Relaxed point defects in Sc2Se3 (Fddd)

Each is one defect in a periodic cell, named by the atoms that it adds and removes. Nearby atoms may have rearranged, and its site needn't be the most stable one. Unless it was free, the lattice is the bulk crystal's, which may come from another functional.

One interstitial Sn atom (Sc24Se36Sn, charge +4), loosely relaxed in r2SCAN:
61
Lattice="0 -10.8794 0 0 -5.4397 11.5431 -11.5876 -5.4397 0" pbc="T T T"
Sc -6.795 -9.531 0.913
Sc -10.804 -14.945 0.993
Se -10.633 -12.259 1.044
Se -6.858 -12.264 1.045
Se -2.892 -12.277 1.033
Se -10.702 -6.76 1.027
Se -6.742 -6.791 1.046
Se -2.957 -6.779 1.047
Sn -6.797 -4.087 0.985
Sc -2.794 -4.091 0.999
Se -8.719 -14.974 2.828
Se -8.683 -9.54 2.849
Se -4.914 -9.5 2.846
Se -4.862 -4.066 2.838
Sc -1.003 -12.24 2.934
Sc -1.001 -6.801 2.898
Sc -8.802 -12.171 3.016
Sc -4.78 -12.147 2.953
Se -0.968 -9.519 2.969
Sc -8.822 -6.896 2.952
Sc -4.79 -6.863 3.017
Se -1.039 -4.081 2.968
Se -10.642 -17.646 4.83
Se -10.698 -12.296 4.836
Se -2.956 -12.268 4.828
Se -6.745 -12.212 4.776
Sc -6.797 -9.523 4.82
Se -6.853 -6.837 4.771
Se -2.896 -6.747 4.831
Sc -10.728 -14.975 4.938
Sc -2.879 -4.063 4.935
Sc -8.714 -17.672 6.772
Se -8.771 -14.974 6.781
Se -4.83 -14.935 6.79
Sc -4.88 -12.239 6.777
Se -8.713 -9.499 6.77
Se -4.883 -9.534 6.768
Se -0.975 -9.495 6.808
Sc -1.005 -6.792 6.798
Se -1.03 -4.09 6.802
Sc -6.805 -14.956 8.625
Sc -10.7 -9.542 8.593
Sc -6.799 -9.518 8.568
Sc -2.901 -9.492 8.591
Se -10.652 -17.694 8.673
Se -6.849 -17.691 8.716
Sc -2.95 -14.977 8.714
Sc -10.638 -14.938 8.72
Se -10.678 -12.227 8.69
Se -6.746 -12.225 8.72
Se -2.946 -12.216 8.675
Se -2.919 -6.81 8.693
Sc -8.826 -17.603 10.549
Se -0.963 -14.975 10.543
Se -1.053 -9.503 10.536
Se -4.907 -14.958 10.574
Se -8.692 -14.946 10.583
Sc -4.768 -12.303 10.555
Se -8.723 -9.477 10.63
Se -4.88 -9.544 10.641
Sc -1.005 -6.799 10.603

One interstitial Sn atom (Sc24Se36Sn, charge +3, atomic moments summing to 0.7 μB), relaxed in r2SCAN:
61
Lattice="0 -10.8794 0 0 -5.4397 11.5431 -11.5876 -5.4397 0" pbc="T T T"
Sc -6.796 -9.518 0.944
Sc -10.788 -14.947 0.998
Se -10.629 -12.261 1.041
Se -2.896 -12.28 1.031
Se -6.856 -12.209 1.043
Se -10.7 -6.758 1.026
Se -6.738 -6.828 1.046
Se -2.966 -6.775 1.039
Sn -6.798 -4.079 0.992
Sc -2.807 -4.089 1.002
Se -8.778 -14.966 2.888
Sc -1.003 -12.239 2.936
Se -8.69 -9.53 2.875
Se -4.905 -9.512 2.876
Sc -8.814 -6.878 2.948
Sc -1.006 -6.798 2.895
Se -4.819 -4.074 2.89
Sc -8.798 -12.176 3.006
Sc -4.785 -12.163 2.953
Se -0.987 -9.516 2.955
Sc -4.795 -6.863 3.009
Se -1.019 -4.079 2.956
Se -10.648 -17.65 4.829
Se -10.707 -12.282 4.829
Se -2.947 -12.263 4.83
Se -6.75 -12.212 4.777
Sc -6.797 -9.52 4.829
Se -6.85 -6.83 4.775
Se -2.889 -6.756 4.832
Sc -10.713 -14.967 4.906
Sc -2.883 -4.068 4.906
Sc -8.721 -17.671 6.772
Se -8.768 -14.977 6.787
Se -4.826 -14.936 6.792
Sc -4.875 -12.242 6.772
Se -8.711 -9.495 6.774
Se -4.885 -9.539 6.774
Se -0.968 -9.494 6.801
Sc -1.003 -6.797 6.798
Se -1.037 -4.098 6.797
Sc -6.801 -14.956 8.635
Sc -10.708 -9.53 8.604
Sc -6.799 -9.518 8.592
Sc -2.894 -9.508 8.602
Se -10.656 -17.682 8.668
Se -6.846 -17.686 8.704
Sc -2.95 -14.981 8.714
Sc -10.642 -14.936 8.714
Se -10.678 -12.226 8.692
Se -6.75 -12.229 8.705
Se -2.943 -12.234 8.668
Se -2.917 -6.814 8.69
Sc -8.813 -17.614 10.546
Sc -4.784 -12.302 10.549
Se -1.039 -9.499 10.546
Se -8.692 -14.952 10.578
Se -4.905 -14.962 10.573
Se -0.974 -14.977 10.551
Se -4.83 -9.56 10.587
Se -8.769 -9.475 10.58
Sc -1.004 -6.798 10.597

One interstitial Sn atom (Sc48Se72Sn, charge +2), relaxed in r2SCAN:
121
Lattice="-7.7251 -5.4397 11.5431 7.7251 -5.4397 11.5431 3.8625 10.8794 11.5431" pbc="T T T"
Se 1.023 -1.325 4.793
Sc 1.043 1.371 4.881
Sc 2.913 -1.359 6.751
Se 2.883 1.34 6.799
Se -0.924 1.388 6.761
Se -2.925 -1.36 8.647
Se 0.98 -1.355 8.642
Sc -2.896 -4.083 8.666
Se 4.781 -1.367 8.69
Sc 0.947 1.38 8.689
Se 0.932 4.08 8.66
Se -4.85 -4.059 10.52
Se -0.942 -4.097 10.519
Se 2.811 -4.029 10.495
Sc 2.829 -1.302 10.548
Se -1.008 1.38 10.538
Se 2.873 6.798 10.539
Se 2.916 1.36 10.56
Sc -6.649 -4.089 12.521
Sc 0.862 -4.071 12.518
Sn 4.827 -4.08 12.519
Se -2.928 -1.338 12.542
Sc -2.896 1.356 12.515
Sc 4.828 1.462 12.51
Se 0.928 4.057 12.545
Sc 0.966 6.696 12.482
Se 0.993 -1.385 12.564
Se 4.767 -1.251 12.576
Se 4.866 4.1 12.552
Sc -0.988 -1.354 14.417
Se -0.997 1.346 14.434
Se 2.932 1.38 14.434
Se 6.728 1.396 14.429
Sc 2.897 4.079 14.421
Se 2.863 6.781 14.413
Se -4.832 -4.078 14.456
Se -0.958 -4.084 14.455
Se 2.788 -4.087 14.47
Se 6.871 -4.069 14.468
Sc -4.809 -1.343 14.459
Sc 2.841 -1.286 14.521
Sc 6.826 -1.262 14.451
Sc -0.976 4.042 14.461
Sc 6.769 4.114 14.468
Sc 2.953 9.452 14.508
Se -2.924 -6.826 16.327
Se 0.979 -6.781 16.335
Se 4.779 -6.835 16.295
Se 0.909 -1.396 16.344
Se 8.682 -1.377 16.341
Se -2.868 -1.335 16.328
Se 4.879 -1.324 16.305
Sc -2.902 1.358 16.35
Se 0.997 4.102 16.319
Se 4.793 4.062 16.323
Sc 0.959 6.786 16.325
Sc 0.886 -4.09 16.428
Sc 4.836 1.376 16.367
Sc 2.904 -6.79 18.287
Se -0.952 -4.062 18.35
Se 2.847 -4.106 18.313
Sc -0.981 -1.356 18.308
Sc 6.756 -1.357 18.295
Se -0.995 1.328 18.309
Se 6.727 1.338 18.32
Se -4.789 1.383 18.315
Se 2.938 1.381 18.315
Sc 2.894 4.067 18.28
Se -0.92 6.822 18.284
Se 2.849 6.776 18.281
Se 6.787 6.826 18.295
Sc 4.764 6.796 20.101
Sc 8.696 6.79 20.136
Se 1.003 -6.812 20.203
Sc -2.896 -4.074 20.214
Sc 4.828 -4.077 20.169
Se -2.87 -1.364 20.216
Se 0.935 -1.366 20.206
Se 4.853 -1.359 20.198
Sc -2.88 1.344 20.218
Sc 0.968 1.356 20.173
Sc 4.828 1.362 20.231
Sc 8.694 1.354 20.167
Se -2.901 4.075 20.178
Se 0.994 4.082 20.192
Se 4.795 4.093 20.199
Se 8.747 4.081 20.214
Sc 0.971 -4.082 20.25
Se -0.877 -9.576 22.041
Sc 2.911 -6.796 22.111
Se 2.939 -4.109 22.087
Se -1.002 -4.047 22.111
Sc 6.744 -1.369 22.113
Sc -0.952 -1.343 22.122
Se -0.923 1.342 22.087
Se 6.803 1.328 22.089
Se 2.864 1.392 22.085
Sc 10.693 4.017 22.076
Sc 2.885 4.076 22.104
Sc 0.973 1.362 24.049
Se 1.01 -6.846 24.089
Se 4.865 -1.396 24.085
Se 0.928 -1.326 24.089
Se 8.754 3.971 24.107
Se -2.921 4.102 24.102
Se 1.001 4.057 24.084
Se 4.785 4.123 24.085
Sc 2.897 -1.362 25.939
Se 2.928 -4.081 25.97
Se 6.791 1.326 25.95
Se -0.931 1.373 25.971
Se 2.874 1.36 25.965
Sc 6.695 3.987 25.982
Sc -0.941 4.074 25.953
Sc 2.882 4.066 25.998
Se 4.792 -1.389 27.856
Se 1.006 -1.33 27.86
Sc 0.975 1.36 27.868
Sc 2.905 -1.371 29.812
Se 2.877 1.334 29.837
Sc 4.89 1.362 31.647
